Relaxed surfaces of MnRuV3Tc3 (R-3m)

Miller indices refer to the conventional cell with roughly a = 8.5 Å, c = 5.2 Å. A slab's termination, or an adsorbate's site, needn't be the most stable one. Unless it was free, the lattice is the bulk crystal's, which may come from another functional.

A (11-20) slab (3 Mn, 3 Ru, 9 Tc and 9 V atoms, net moment 9.3 μB), relaxed in r2SCAN with the first 8 atoms held:
24
Lattice="5.1741 0 0 1.7247 4.9097 0 0 0 25.1898" pbc="T T F"
V 1.725 1.227 11.532
Tc 4.312 1.227 11.532
Tc 2.587 3.682 11.532
V 5.174 3.682 11.532
Mn 0 0 13.658
Ru 2.587 0 13.658
Tc 0.862 2.455 13.658
V 3.449 2.455 13.658
Tc 4.336 1.192 7.334
Tc 2.563 3.717 7.334
V 1.759 1.226 7.358
V 5.14 3.684 7.358
V 0 0 9.375
Tc 2.587 0 9.392
Ru 0.862 2.455 9.407
Mn 3.449 2.455 9.401
V 1.744 1.238 15.815
Tc 4.309 1.226 15.772
Tc 2.59 3.683 15.772
V 5.154 3.672 15.815
V 0 0 17.832
Tc 2.587 0 17.769
Ru 0.862 2.455 17.755
Mn 3.449 2.455 18.041

A (10-11) slab (3 Mn, 3 Ru, 9 Tc and 9 V atoms, net moment 8.7 μB), relaxed in r2SCAN with the first 8 atoms held:
24
Lattice="5.2038 0 0 -1.7445 4.9027 0 0 0 25.1442" pbc="T T F"
V 0.015 0.021 11.514
Tc 2.617 0.021 11.514
Tc -0.857 2.472 11.514
Mn 1.744 2.472 11.514
Ru 0.887 1.257 13.631
V 3.489 1.257 13.631
V 0.015 3.708 13.631
Tc 2.617 3.708 13.631
Mn 0.01 0.014 7.166
V 1.719 2.437 7.348
Tc 2.617 0.003 7.41
Tc -0.874 2.467 7.41
Tc 0.873 1.237 9.401
V 3.496 1.229 9.354
V -0.014 3.706 9.354
Ru 2.605 3.692 9.417
Mn 0.03 0.043 15.744
Tc 2.624 0.037 15.764
Tc -0.845 2.485 15.764
V 1.751 2.482 15.783
V 3.533 1.229 17.783
Tc 0.928 1.315 17.811
V -0.026 3.74 17.783
Ru 2.599 3.683 17.772

A (10-10) slab (5 Mn, 5 Ru, 15 Tc and 15 V atoms, net moment 18.2 μB), relaxed in r2SCAN with the first 16 atoms held:
40
Lattice="5.1741 0 0 0 8.5038 0 0 0 25.6068" pbc="T T F"
V 0 0 10.962
Tc 2.587 0 10.962
Mn 0 4.252 10.962
Ru 2.587 4.252 10.962
Tc 0.862 2.126 12.19
V 3.449 2.126 12.19
Tc 0.862 6.378 12.19
V 3.449 6.378 12.19
Mn 1.725 0 13.417
Ru 4.312 0 13.417
V 1.725 4.252 13.417
Tc 4.312 4.252 13.417
V 0 2.126 14.645
Tc 2.587 2.126 14.645
V 0 6.378 14.645
Tc 2.587 6.378 14.645
V 5.063 2.121 7.461
Tc 2.509 2.234 7.454
Tc 2.509 6.27 7.454
V 5.063 6.383 7.461
Mn 3.427 0 8.376
Ru 0.837 0 8.524
Tc 0.785 4.252 8.471
V 3.424 4.252 8.507
V 1.752 2.124 9.717
Tc 4.314 2.104 9.745
V 1.752 6.38 9.717
Tc 4.314 6.4 9.745
Tc 0.824 0 15.85
Ru 0.852 4.252 15.824
V 3.432 0 15.873
Mn 3.435 4.252 15.881
V 1.743 2.125 17.125
Tc 4.358 2.147 17.086
V 1.743 6.379 17.125
Tc 4.358 6.357 17.086
Ru 2.655 0 18.06
V 0.046 4.252 18.154
Tc 2.433 4.252 18.208
Mn 0.095 0 18.39

A (21-31) slab (5 Mn, 5 Ru, 15 Tc and 15 V atoms, net moment 18.1 μB), relaxed in r2SCAN with the first 16 atoms held:
40
Lattice="5.2038 0 0 0.0296 8.4675 0 0 0 25.591" pbc="T T F"
Ru 0.887 2.087 10.957
V 3.489 2.087 10.957
Tc 0.902 6.32 10.957
V 3.504 6.32 10.957
Mn 0.03 4.197 12.183
Tc 2.632 4.197 12.183
V 0.044 8.431 12.183
Tc 2.646 8.431 12.183
V 1.759 2.074 13.408
Tc 4.361 2.074 13.408
V 1.774 6.308 13.408
Ru 4.376 6.308 13.408
Tc 0.902 4.185 14.634
V 3.504 4.185 14.634
Tc 0.917 8.419 14.634
Mn 3.519 8.419 14.634
Mn 3.618 4.232 7.233
Tc 0.774 8.466 7.382
Tc 0.99 4.227 7.514
V 3.592 8.448 7.479
V 0.016 2.097 8.466
Tc 2.662 2.077 8.508
V 0.089 6.324 8.494
Ru 2.699 6.356 8.541
V 1.742 4.198 9.712
Tc 4.347 4.21 9.744
Mn 1.752 8.448 9.711
Tc 4.374 8.451 9.762
Ru 2.632 2.097 15.837
V 0.057 2.067 15.875
V 0.071 6.288 15.863
Tc 2.672 6.269 15.851
Tc 4.369 4.172 17.082
V 1.76 8.415 17.078
Tc 4.309 8.419 17.121
Mn 1.77 4.167 17.219
Tc 0.836 1.934 18.139
V 3.432 6.278 18.148
Ru 0.852 6.415 18.091
V 3.43 2.057 18.161

A (01-12) slab (5 Mn, 5 Ru, 15 Tc and 15 V atoms, net moment 18.1 μB), relaxed in r2SCAN with the first 16 atoms held:
40
Lattice="5.2038 0 0 0 8.5038 0 0 0 25.5438" pbc="T T F"
Tc 0.887 0 10.941
Mn 3.489 0 10.941
Ru 0.887 4.252 10.941
V 3.489 4.252 10.941
V 1.759 2.126 12.162
Tc 4.361 2.126 12.162
V 1.759 6.378 12.162
Tc 4.361 6.378 12.162
V 0.03 0 13.382
Ru 2.632 0 13.382
Mn 0.03 4.252 13.382
Tc 2.632 4.252 13.382
Tc 0.902 2.126 14.603
V 3.504 2.126 14.603
Tc 0.902 6.378 14.603
V 3.504 6.378 14.603
Tc 0.796 1.983 7.451
V 3.375 2.147 7.45
V 3.375 6.357 7.45
Tc 0.796 6.52 7.451
Mn 1.737 4.252 8.338
V 1.725 0 8.524
Ru 4.251 0 8.47
Tc 4.343 4.252 8.496
V 0.045 2.127 9.697
Tc 2.617 2.162 9.728
Tc 2.617 6.342 9.728
V 0.045 6.377 9.697
Mn 1.752 0 15.828
Tc 4.361 0 15.796
V 1.757 4.252 15.834
Ru 4.367 4.252 15.79
Tc 2.69 2.118 17.031
Tc 2.69 6.386 17.031
V 0.073 2.127 17.063
V 0.073 6.376 17.063
Tc 0.965 4.252 18.029
Ru 0.782 0 18.117
V 3.509 0 18.075
Mn 3.608 4.252 18.317

A (32-51) slab (7 Mn, 7 Ru, 21 Tc and 21 V atoms, net moment 24.4 μB), relaxed in r2SCAN with the first 20 atoms held:
56
Lattice="5.2038 0 0 -1.6853 12.9237 0 0 0 25.8026" pbc="T T F"
V 1.759 3.664 11.295
Tc 4.361 3.664 11.295
Tc 0.917 10.126 11.295
Mn 3.519 10.126 11.295
Tc 0.902 5.969 12.098
V 3.504 5.969 12.098
V 0.059 12.431 12.098
Ru 2.661 12.431 12.098
Tc 0.887 1.812 12.901
Mn 3.489 1.812 12.901
V 0.044 8.274 12.901
Tc 2.646 8.274 12.901
V 0.03 4.117 13.704
Ru 2.632 4.117 13.704
Tc -0.813 10.579 13.704
V 1.789 10.579 13.704
Tc -0.828 6.422 14.507
Mn 1.774 6.422 14.507
V -1.67 12.884 14.507
Tc 0.931 12.884 14.507
Ru 0.946 11.425 7.513
V 3.623 11.533 7.477
Mn 1.82 0.966 7.937
Tc 4.41 0.862 8.217
V 3.581 7.392 8.245
Tc 0.97 7.5 8.233
V 0.109 9.664 8.886
Tc 2.731 9.652 8.87
Ru 0.936 3.164 9.041
V 3.499 3.228 8.975
Mn 0.017 5.487 9.557
Tc 2.634 5.514 9.704
Tc -0.795 11.997 9.718
V 1.784 12.018 9.671
V 0.04 1.358 10.466
Tc 2.644 1.356 10.493
Ru -0.828 7.791 10.522
V 1.741 7.806 10.474
V 1.768 2.287 15.327
Tc 4.365 2.267 15.305
Ru 0.899 8.723 15.302
V 3.493 8.688 15.331
Tc 0.85 4.594 16.136
Mn 0.063 11.03 16.111
Tc 2.658 11.012 16.071
V 3.501 4.589 16.151
V 0.029 6.836 16.827
Ru 0.822 0.382 16.88
V 3.423 0.422 16.926
Tc 2.661 6.898 16.882
Tc 2.522 2.67 17.49
Tc -0.856 9.152 17.624
V 1.707 9.265 17.661
Mn -0.107 2.718 17.773
V 3.511 11.435 18.301
Tc 1.08 11.43 18.417

A (41-50) slab (7 Mn, 7 Ru, 21 Tc and 21 V atoms, net moment 24.6 μB), relaxed in r2SCAN with the first 20 atoms held:
56
Lattice="5.1741 0 0 1.7247 12.9898 0 0 0 25.8095" pbc="T T F"
Ru 0.862 0.928 11.298
Mn 3.449 0.928 11.298
V 1.725 7.423 11.298
Tc 4.312 7.423 11.298
V 1.725 3.247 12.101
Tc 4.312 3.247 12.101
Tc 2.587 9.742 12.101
V 5.174 9.742 12.101
Ru 2.587 5.567 12.905
Mn 5.174 5.567 12.905
V 3.449 12.062 12.905
Tc 6.036 12.062 12.905
Tc 2.587 1.392 13.708
V 5.174 1.392 13.708
V 3.449 7.887 13.708
Tc 6.036 7.887 13.708
Tc 0.862 3.711 14.512
V 3.449 3.711 14.512
Mn 1.725 10.206 14.512
Ru 4.312 10.206 14.512
Tc 4.485 8.846 7.405
V 1.727 8.853 7.475
Mn 1.628 4.629 8.017
V 5.071 11.093 8.155
Tc 2.557 11.175 8.18
Ru 4.244 4.695 8.343
Tc 4.315 0.431 8.921
Tc 2.542 6.985 8.902
V 5.141 6.958 8.856
V 1.743 0.472 8.953
Tc 2.533 2.764 9.681
V 5.147 2.769 9.676
Mn 3.449 9.283 9.697
Ru 6.041 9.295 9.748
Tc 0.893 5.106 10.508
V 3.456 5.092 10.491
V 1.7 11.631 10.472
Tc 4.294 11.612 10.496
V 1.749 6.028 15.346
Tc 4.324 6.028 15.311
Tc 2.59 12.544 15.295
V 5.15 12.541 15.334
Ru 4.34 1.861 16.094
Tc 2.625 8.337 16.094
V 5.169 8.324 16.144
Mn 1.735 1.882 16.242
V 5.172 4.149 16.834
Tc 2.641 4.205 16.792
V 3.515 10.674 16.931
Tc 6.128 10.684 16.942
V 1.838 12.959 17.541
Ru 0.914 6.52 17.557
Tc 4.391 12.865 17.572
Mn 3.52 6.446 17.868
V 1.866 8.823 18.33
Tc 4.363 8.925 18.335
